Relaxed crystal structures

Cu3NiAl4Se8 (P-4), relaxed in r2SCAN:
{"group": "P-4", "cell": {"a": 5.626, "c": 10.896}, "sites": [["Ni", "1a", 0, 0, 0], ["Cu", "1d", 0.5, 0.5, 0.5], ["Cu", "2g", 0, 0.5, 0.2481], ["Al", "1b", 0, 0, 0.5], ["Al", "1c", 0.5, 0.5, 0], ["Al", "2g", 0, 0.5, 0.7521], ["Se", "4h", 0.2514, 0.2491, 0.1224], ["Se", "4h", 0.7527, 0.7497, 0.6258]]}

Cu10ZnAl7Ti2Se20 (I-4), relaxed in r2SCAN:
{"group": "I-4", "cell": {"a": 5.589, "c": 55.839}, "sites": [["Zn", "2a", 0, 0, 0], ["Ti", "4f", 0, 0.5, 0.0503], ["Al", "4e", 0, 0, 0.6013], ["Al", "4f", 0, 0.5, 0.6508], ["Al", "4e", 0, 0, 0.2005], ["Al", "2c", 0, 0.5, 0.25], ["Cu", "2b", 0, 0, 0.5], ["Cu", "4f", 0, 0.5, 0.5506], ["Cu", "4e", 0, 0, 0.1015], ["Cu", "4f", 0, 0.5, 0.1512], ["Cu", "4e", 0, 0, 0.7005], ["Cu", "2d", 0, 0.5, 0.75], ["Se", "8g", 0.2542, 0.2509, 0.0254], ["Se", "8g", 0.2527, 0.7517, 0.0767], ["Se", "8g", 0.2514, 0.2515, 0.1263], ["Se", "8g", 0.2507, 0.7529, 0.1757], ["Se", "8g", 0.2474, 0.25, 0.2252]]}

Cu2NiAlSe4 (I-4), relaxed in r2SCAN:
{"group": "I-4", "cell": {"a": 5.491, "c": 11.072}, "sites": [["Cu", "2a", 0, 0, 0], ["Cu", "2c", 0, 0.5, 0.25], ["Al", "2b", 0, 0, 0.5], ["Ni", "2d", 0, 0.5, 0.75], ["Se", "8g", 0.2522, 0.2452, 0.127]]}

Cu6Ni2Al3GeS12 (I-4), relaxed in r2SCAN:
{"group": "I-4", "cell": {"a": 5.275, "c": 31.162}, "sites": [["Ge", "2a", 0, 0, 0], ["Ni", "4f", 0, 0.5, 0.0858], ["Al", "4e", 0, 0, 0.6648], ["Al", "2d", 0, 0.5, 0.75], ["Cu", "2b", 0, 0, 0.5], ["Cu", "4f", 0, 0.5, 0.5814], ["Cu", "4e", 0, 0, 0.1653], ["Cu", "2c", 0, 0.5, 0.25], ["S", "8g", 0.2398, 0.256, 0.0419], ["S", "8g", 0.2545, 0.7507, 0.1237], ["S", "8g", 0.2553, 0.2512, 0.208]]}

Cu3Ni2Al3S8 (P1), relaxed in r2SCAN:
{"group": "P1", "cell": {"a": 5.258, "b": 5.338, "c": 10.312, "alpha": 90.58, "beta": 90.05, "gamma": 90.1}, "sites": [["Cu", "1a", 0, 0, 0], ["Cu", "1a", 0.0039, 0.4985, 0.2544], ["Cu", "1a", 0.5011, 0.4981, 0.512], ["Ni", "1a", 0.4969, 0.9939, 0.7711], ["Ni", "1a", 0.9976, 0.5026, 0.7407], ["Al", "1a", 0.0043, 0.0034, 0.5117], ["Al", "1a", 0.5035, 0.9977, 0.2572], ["Al", "1a", 0.5041, 0.494, 0.0011], ["S", "1a", 0.2417, 0.7285, 0.879], ["S", "1a", 0.251, 0.755, 0.3829], ["S", "1a", 0.2607, 0.2458, 0.1297], ["S", "1a", 0.2619, 0.2414, 0.6387], ["S", "1a", 0.7448, 0.7667, 0.6344], ["S", "1a", 0.7474, 0.7472, 0.1297], ["S", "1a", 0.7567, 0.2468, 0.3826], ["S", "1a", 0.763, 0.2588, 0.8738]]}

Cu5NiAl6Se12 (Pmm2), relaxed in r2SCAN:
{"group": "Pmm2", "cell": {"a": 3.9, "b": 7.798, "c": 33.885}, "sites": [["Cu", "2g", 0, 0.248, 0], ["Cu", "2g", 0, 0.2504, 0.167], ["Cu", "2g", 0, 0.2499, 0.334], ["Cu", "2g", 0, 0.25, 0.501], ["Cu", "2g", 0, 0.2503, 0.668], ["Ni", "2g", 0, 0.2656, 0.8336], ["Al", "1c", 0.5, 0, 0.0839], ["Al", "1c", 0.5, 0, 0.2504], ["Al", "1c", 0.5, 0, 0.4175], ["Al", "1c", 0.5, 0, 0.5845], ["Al", "1c", 0.5, 0, 0.7514], ["Al", "1c", 0.5, 0, 0.9143], ["Al", "1d", 0.5, 0.5, 0.0831], ["Al", "1d", 0.5, 0.5, 0.2506], ["Al", "1d", 0.5, 0.5, 0.4175], ["Al", "1d", 0.5, 0.5, 0.5845], ["Al", "1d", 0.5, 0.5, 0.7516], ["Al", "1d", 0.5, 0.5, 0.9189], ["Se", "1a", 0, 0, 0.0421], ["Se", "1a", 0, 0, 0.2084], ["Se", "1a", 0, 0, 0.3756], ["Se", "1a", 0, 0, 0.5425], ["Se", "1a", 0, 0, 0.7095], ["Se", "1a", 0, 0, 0.8712], ["Se", "1b", 0, 0.5, 0.041], ["Se", "1b", 0, 0.5, 0.2086], ["Se", "1b", 0, 0.5, 0.3755], ["Se", "1b", 0, 0.5, 0.5426], ["Se", "1b", 0, 0.5, 0.7096], ["Se", "1b", 0, 0.5, 0.8771], ["Se", "2h", 0.5, 0.2444, 0.9585], ["Se", "2h", 0.5, 0.2498, 0.2925], ["Se", "2h", 0.5, 0.25, 0.4595], ["Se", "2h", 0.5, 0.25, 0.6265], ["Se", "2h", 0.5, 0.2498, 0.7939], ["Se", "2h", 0.5, 0.251, 0.1255]]}

Cu5NiAl6Se10S2 (Pmm2), relaxed in r2SCAN:
{"group": "Pmm2", "cell": {"a": 3.868, "b": 7.731, "c": 33.536}, "sites": [["Cu", "2g", 0, 0.2482, 0], ["Cu", "2g", 0, 0.2503, 0.1704], ["Cu", "2g", 0, 0.25, 0.3408], ["Cu", "2g", 0, 0.2499, 0.5112], ["Cu", "2g", 0, 0.2506, 0.6816], ["Ni", "2g", 0, 0.2617, 0.8403], ["Al", "1c", 0.5, 0, 0.0855], ["Al", "1c", 0.5, 0, 0.2556], ["Al", "1c", 0.5, 0, 0.4261], ["Al", "1c", 0.5, 0, 0.5965], ["Al", "1c", 0.5, 0, 0.7663], ["Al", "1c", 0.5, 0, 0.9135], ["Al", "1d", 0.5, 0.5, 0.0849], ["Al", "1d", 0.5, 0.5, 0.2557], ["Al", "1d", 0.5, 0.5, 0.426], ["Al", "1d", 0.5, 0.5, 0.5964], ["Al", "1d", 0.5, 0.5, 0.7668], ["Al", "1d", 0.5, 0.5, 0.9168], ["Se", "1a", 0, 0, 0.0429], ["Se", "1a", 0, 0, 0.2128], ["Se", "1a", 0, 0, 0.3833], ["Se", "1a", 0, 0, 0.5537], ["Se", "1a", 0, 0, 0.7238], ["S", "1a", 0, 0, 0.875], ["Se", "1b", 0, 0.5, 0.042], ["Se", "1b", 0, 0.5, 0.213], ["Se", "1b", 0, 0.5, 0.3833], ["Se", "1b", 0, 0.5, 0.5537], ["Se", "1b", 0, 0.5, 0.7242], ["S", "1b", 0, 0.5, 0.8798], ["Se", "2h", 0.5, 0.2456, 0.9577], ["Se", "2h", 0.5, 0.2498, 0.2984], ["Se", "2h", 0.5, 0.25, 0.4688], ["Se", "2h", 0.5, 0.2501, 0.6393], ["S", "2h", 0.5, 0.2488, 0.8045], ["Se", "2h", 0.5, 0.2508, 0.128]]}

Cu7NiAl8S16 (P-4m2), relaxed in PBEsol:
{"group": "P-4m2", "cell": {"a": 3.689, "c": 42.164}, "sites": [["Ni", "1a", 0, 0, 0], ["Cu", "2e", 0, 0, 0.124], ["Cu", "2e", 0, 0, 0.2493], ["Cu", "2e", 0, 0, 0.3746], ["Cu", "1d", 0, 0, 0.5], ["Al", "2f", 0.5, 0.5, 0.0612], ["Al", "2f", 0.5, 0.5, 0.1866], ["Al", "2f", 0.5, 0.5, 0.312], ["Al", "2f", 0.5, 0.5, 0.4373], ["S", "2g", 0, 0.5, 0.0294], ["S", "2g", 0, 0.5, 0.155], ["S", "2g", 0, 0.5, 0.2804], ["S", "2g", 0, 0.5, 0.4058], ["S", "2g", 0, 0.5, 0.5311], ["S", "2g", 0, 0.5, 0.6565], ["S", "2g", 0, 0.5, 0.7818], ["S", "2g", 0, 0.5, 0.9072]]}

Cu6NiAl7Te14 (P-4m2), relaxed in r2SCAN:
{"group": "P-4m2", "cell": {"a": 4.236, "c": 42.517}, "sites": [["Ni", "1a", 0, 0, 0], ["Cu", "2e", 0, 0, 0.1422], ["Cu", "2e", 0, 0, 0.2853], ["Cu", "2e", 0, 0, 0.4284], ["Al", "2f", 0.5, 0.5, 0.0705], ["Al", "2f", 0.5, 0.5, 0.2137], ["Al", "2f", 0.5, 0.5, 0.3569], ["Al", "1c", 0.5, 0.5, 0.5], ["Te", "2g", 0, 0.5, 0.0328], ["Te", "2g", 0, 0.5, 0.1763], ["Te", "2g", 0, 0.5, 0.3195], ["Te", "2g", 0, 0.5, 0.4626], ["Te", "2g", 0, 0.5, 0.6058], ["Te", "2g", 0, 0.5, 0.7489], ["Te", "2g", 0, 0.5, 0.8921]]}

Cu6PdAl7Se14 (P-4m2), relaxed in PBEsol:
{"group": "P-4m2", "cell": {"a": 3.899, "c": 39.455}, "sites": [["Pd", "1a", 0, 0, 0], ["Cu", "2e", 0, 0, 0.146], ["Cu", "2e", 0, 0, 0.2876], ["Cu", "2e", 0, 0, 0.4292], ["Al", "2f", 0.5, 0.5, 0.075], ["Al", "2f", 0.5, 0.5, 0.2168], ["Al", "2f", 0.5, 0.5, 0.3584], ["Al", "1c", 0.5, 0.5, 0.5], ["Se", "2g", 0, 0.5, 0.0383], ["Se", "2g", 0, 0.5, 0.1805], ["Se", "2g", 0, 0.5, 0.3221], ["Se", "2g", 0, 0.5, 0.4637], ["Se", "2g", 0, 0.5, 0.6053], ["Se", "2g", 0, 0.5, 0.7469], ["Se", "2g", 0, 0.5, 0.8885]]}

YCo2Cu2Al (Cmmm), relaxed in PBEsol:
{"group": "Cmmm", "cell": {"a": 8.544, "b": 4.87, "c": 4.063}, "sites": [["Y", "2a", 0, 0, 0], ["Cu", "4g", 0.3247, 0, 0], ["Al", "2c", 0.5, 0, 0.5], ["Co", "4f", 0.25, 0.25, 0.5]]}

Fe2CuAl3 (P4/mmm), relaxed in PBEsol:
{"group": "P4/mmm", "cell": {"a": 2.898, "c": 8.48}, "sites": [["Cu", "1a", 0, 0, 0], ["Al", "2h", 0.5, 0.5, 0.1814], ["Fe", "2g", 0, 0, 0.3323], ["Al", "1d", 0.5, 0.5, 0.5]]}

Mn2CuAl3 (P4/mmm), relaxed in r2SCAN:
{"group": "P4/mmm", "cell": {"a": 2.789, "c": 10.423}, "sites": [["Cu", "1a", 0, 0, 0], ["Al", "2h", 0.5, 0.5, 0.16], ["Mn", "2g", 0, 0, 0.3284], ["Al", "1d", 0.5, 0.5, 0.5]]}

Cu6Co2Al5Se12 (P-4m2), relaxed in PBEsol:
{"group": "P-4m2", "cell": {"a": 3.897, "c": 33.202}, "sites": [["Co", "1a", 0, 0, 0], ["Co", "1b", 0.5, 0.5, 0], ["Al", "2e", 0, 0, 0.1631], ["Al", "2e", 0, 0, 0.3316], ["Al", "1d", 0, 0, 0.5], ["Cu", "2f", 0.5, 0.5, 0.0798], ["Cu", "2f", 0.5, 0.5, 0.2474], ["Cu", "2f", 0.5, 0.5, 0.4158], ["Se", "2g", 0, 0.5, 0.0376], ["Se", "2g", 0, 0.5, 0.2063], ["Se", "2g", 0, 0.5, 0.3747], ["Se", "2g", 0, 0.5, 0.5431], ["Se", "2g", 0, 0.5, 0.7116], ["Se", "2g", 0, 0.5, 0.8801]]}

Y4Co9Ni4Cu4Al3 (P6/mmm), relaxed in r2SCAN:
{"group": "P6/mmm", "cell": {"a": 4.953, "c": 16.159}, "sites": [["Al", "3f", 0.5, 0, 0], ["Ni", "4h", "1/3", "2/3", 0.1223], ["Y", "2e", 0, 0, 0.1374], ["Co", "6i", 0.5, 0, 0.2491], ["Cu", "4h", "1/3", "2/3", 0.3746], ["Y", "2e", 0, 0, 0.3747], ["Co", "3g", 0.5, 0, 0.5]]}

Fe2CuAl2 (I4/mmm), relaxed in r2SCAN:
{"group": "I4/mmm", "cell": {"a": 2.988, "c": 14.076}, "sites": [["Cu", "2a", 0, 0, 0], ["Fe", "4e", 0, 0, 0.2059], ["Al", "4e", 0, 0, 0.3941]]}
